Relaxed structures from a DFT study of star-C4 adsorbed on Si-terminated tetragonal MoSi2(112)

They can include metastable forms and reference structures, such as a clean host or a free molecule. Learned potentials proposed many of the starting structures, and made any amorphous part.

A slab (C4Mo24Si60), relaxed in rev-vdW-DF2 with the first 48 atoms held:
88
Lattice="12.8556 0 0 -3.222 9.6417 0 0 0 22.5" pbc="T T F"
Si 3.178 3.18 6
Si 9.606 3.18 6
Si -0.039 6.394 6
Si 6.389 6.394 6
Si 3.172 9.608 6
Si 9.6 9.608 6
Si 5.609 2.397 6.673
Si 12.036 2.397 6.673
Si 2.392 5.611 6.673
Si 8.82 5.611 6.673
Si -0.825 8.825 6.673
Si 5.603 8.825 6.673
Mo 1.581 1.583 7.321
Mo 8.009 1.583 7.321
Mo 4.793 4.797 7.321
Mo 11.22 4.797 7.321
Mo 1.576 8.011 7.321
Mo 8.004 8.011 7.321
Si 3.982 0.769 7.968
Si 10.41 0.769 7.968
Si 0.765 3.983 7.968
Si 7.193 3.983 7.968
Si 3.977 7.197 7.968
Si 10.404 7.197 7.968
Si 3.196 3.199 8.641
Si 9.624 3.199 8.641
Si -0.02 6.413 8.641
Si 6.407 6.413 8.641
Si 3.191 9.627 8.641
Si 9.619 9.627 8.641
Mo 5.597 2.385 9.289
Mo 12.024 2.385 9.289
Mo 2.38 5.599 9.289
Mo 8.808 5.599 9.289
Mo -0.836 8.813 9.289
Mo 5.591 8.813 9.289
Si 1.57 1.571 9.937
Si 7.997 1.571 9.937
Si 4.781 4.785 9.937
Si 11.209 4.785 9.937
Si 1.564 7.999 9.937
Si 7.992 7.999 9.937
Si 4 0.787 10.609
Si 10.428 0.787 10.609
Si 0.784 4.001 10.609
Si 7.212 4.001 10.609
Si 3.995 7.215 10.609
Si 10.423 7.215 10.609
Mo 3.184 3.179 11.244
Mo 6.399 6.407 11.22
Mo 9.61 3.195 11.29
Mo -0.005 6.411 11.333
Mo 3.177 9.632 11.281
Mo 9.614 9.611 11.267
Si 12.036 2.375 11.847
Si 5.618 2.413 11.877
Si 2.388 5.574 11.853
Si 8.752 5.651 11.883
Si -0.81 8.808 11.875
Si 5.579 8.803 11.926
Si 4.827 4.81 12.547
Si 8.052 8.017 12.558
Si 1.565 1.562 12.698
Si 8.005 1.628 12.714
Si 11.194 4.752 12.654
Si 1.563 8.07 12.804
Mo 4.003 0.811 13.15
Mo 10.445 0.765 13.181
Mo 0.816 3.978 13.201
Mo 7.196 4.111 13.214
Mo -2.399 7.246 13.204
Mo 3.98 7.173 13.165
Si 3.235 3.114 13.795
Si 6.385 0.342 13.921
Si 9.6 3.105 13.911
Si -0.098 6.249 13.91
Si 9.543 9.596 13.865
Si -0.776 2.417 14.319
Si 9.103 5.474 14.331
Si 5.553 2.616 14.421
Si -0.982 9.166 14.366
Si 2.571 5.374 14.468
C 2.113 7.204 14.47
Si 5.942 8.585 14.514
Si 5.934 6.154 14.584
C 4.099 8.71 14.896
C 4.119 6.198 15.229
C 3.391 7.504 15.195

A slab (C4Mo24Si60), relaxed in rev-vdW-DF2 with the first 48 atoms held:
88
Lattice="12.8556 0 0 -3.222 9.6417 0 0 0 22.5" pbc="T T F"
Si 3.178 3.18 6
Si 9.606 3.18 6
Si -0.039 6.394 6
Si 6.389 6.394 6
Si 3.172 9.608 6
Si 9.6 9.608 6
Si 5.609 2.397 6.673
Si 12.036 2.397 6.673
Si 2.392 5.611 6.673
Si 8.82 5.611 6.673
Si -0.825 8.825 6.673
Si 5.603 8.825 6.673
Mo 1.581 1.583 7.321
Mo 8.009 1.583 7.321
Mo 4.793 4.797 7.321
Mo 11.22 4.797 7.321
Mo 1.576 8.011 7.321
Mo 8.004 8.011 7.321
Si 3.982 0.769 7.968
Si 10.41 0.769 7.968
Si 0.765 3.983 7.968
Si 7.193 3.983 7.968
Si 3.977 7.197 7.968
Si 10.404 7.197 7.968
Si 3.196 3.199 8.641
Si 9.624 3.199 8.641
Si -0.02 6.413 8.641
Si 6.407 6.413 8.641
Si 3.191 9.627 8.641
Si 9.619 9.627 8.641
Mo 5.597 2.385 9.289
Mo 12.024 2.385 9.289
Mo 2.38 5.599 9.289
Mo 8.808 5.599 9.289
Mo -0.836 8.813 9.289
Mo 5.591 8.813 9.289
Si 1.57 1.571 9.937
Si 7.997 1.571 9.937
Si 4.781 4.785 9.937
Si 11.209 4.785 9.937
Si 1.564 7.999 9.937
Si 7.992 7.999 9.937
Si 4 0.787 10.609
Si 10.428 0.787 10.609
Si 0.784 4.001 10.609
Si 7.212 4.001 10.609
Si 3.995 7.215 10.609
Si 10.423 7.215 10.609
Mo 3.19 3.188 11.262
Mo 9.605 3.205 11.261
Mo -0.027 6.407 11.303
Mo 6.413 6.403 11.273
Mo 3.17 9.617 11.264
Mo 9.615 9.612 11.31
Si 5.61 2.403 11.829
Si 12.022 2.396 11.858
Si 2.389 5.608 11.859
Si 8.839 5.615 11.888
Si -0.826 8.818 11.917
Si 5.603 8.813 11.853
Si 1.576 1.574 12.648
Si 7.977 1.596 12.68
Si 4.802 4.801 12.674
Si 11.224 4.802 12.692
Si 1.571 8.002 12.687
Si 7.989 8.024 12.692
Mo 10.377 0.822 13.136
Mo 0.817 3.962 13.135
Mo 4.022 0.829 13.162
Mo 7.229 4.01 13.186
Mo 4.002 7.236 13.163
Mo -2.367 7.245 13.288
Si 3.175 3.157 13.848
Si 9.561 3.201 13.862
Si 6.283 6.495 13.859
Si 3.102 9.62 13.852
Si 12.542 0.112 13.971
Si 0.188 6.175 13.96
Si 5.633 2.488 14.302
Si 5.411 9.119 14.347
Si 11.859 2.666 14.353
Si 2.621 5.483 14.364
Si 8.454 5.752 14.445
Si -0.613 9.076 14.566
C -0.75 7.267 15.036
C -2.426 8.833 15.038
C 9.798 6.372 15.332
C -2.169 7.415 15.451

A slab (C4Mo24Si60), relaxed in rev-vdW-DF2 with the first 48 atoms held:
88
Lattice="12.8556 0 0 -3.222 9.6417 0 0 0 22.5" pbc="T T F"
Si 3.178 3.18 6
Si 9.606 3.18 6
Si -0.039 6.394 6
Si 6.389 6.394 6
Si 3.172 9.608 6
Si 9.6 9.608 6
Si 5.609 2.397 6.673
Si 12.036 2.397 6.673
Si 2.392 5.611 6.673
Si 8.82 5.611 6.673
Si -0.825 8.825 6.673
Si 5.603 8.825 6.673
Mo 1.581 1.583 7.321
Mo 8.009 1.583 7.321
Mo 4.793 4.797 7.321
Mo 11.22 4.797 7.321
Mo 1.576 8.011 7.321
Mo 8.004 8.011 7.321
Si 3.982 0.769 7.968
Si 10.41 0.769 7.968
Si 0.765 3.983 7.968
Si 7.193 3.983 7.968
Si 3.977 7.197 7.968
Si 10.404 7.197 7.968
Si 3.196 3.199 8.641
Si 9.624 3.199 8.641
Si -0.02 6.413 8.641
Si 6.407 6.413 8.641
Si 3.191 9.627 8.641
Si 9.619 9.627 8.641
Mo 5.597 2.385 9.289
Mo 12.024 2.385 9.289
Mo 2.38 5.599 9.289
Mo 8.808 5.599 9.289
Mo -0.836 8.813 9.289
Mo 5.591 8.813 9.289
Si 1.57 1.571 9.937
Si 7.997 1.571 9.937
Si 4.781 4.785 9.937
Si 11.209 4.785 9.937
Si 1.564 7.999 9.937
Si 7.992 7.999 9.937
Si 4 0.787 10.609
Si 10.428 0.787 10.609
Si 0.784 4.001 10.609
Si 7.212 4.001 10.609
Si 3.995 7.215 10.609
Si 10.423 7.215 10.609
Mo 3.188 3.193 11.208
Mo 9.629 3.186 11.309
Mo -0.026 6.395 11.319
Mo 6.397 6.405 11.26
Mo 3.17 9.618 11.278
Mo 9.612 9.632 11.252
Si 5.615 8.829 11.833
Si -0.799 2.39 11.875
Si 5.529 2.412 11.887
Si 2.417 5.588 11.926
Si 8.816 5.588 11.87
Si -0.845 8.818 11.893
Si 1.638 1.609 12.46
Si 4.819 4.823 12.567
Si 7.986 1.567 12.707
Si 11.242 4.783 12.744
Si 1.538 8.028 12.718
Si 7.977 8.006 12.724
Mo 10.374 7.189 13.133
Mo 3.965 0.805 13.22
Mo 10.463 0.793 13.183
Mo 7.203 4.023 13.196
Mo 4.024 7.263 13.155
Mo 0.929 3.999 13.26
Si 6.32 6.409 13.849
Si 9.594 9.584 13.832
Si 9.531 3.22 13.897
Si 3.158 9.571 13.877
Si -0.252 6.604 13.996
Si 5.784 2.289 14.324
Si 5.613 8.949 14.306
Si 11.786 2.571 14.408
Si 8.641 5.884 14.381
Si -0.972 8.944 14.423
Si 2.663 5.808 14.54
Si 2.389 2.226 14.723
C 2.549 4.029 15.015
C 0.81 5.549 15.01
C 0.539 2.875 15.27
C 1.127 4.194 15.416
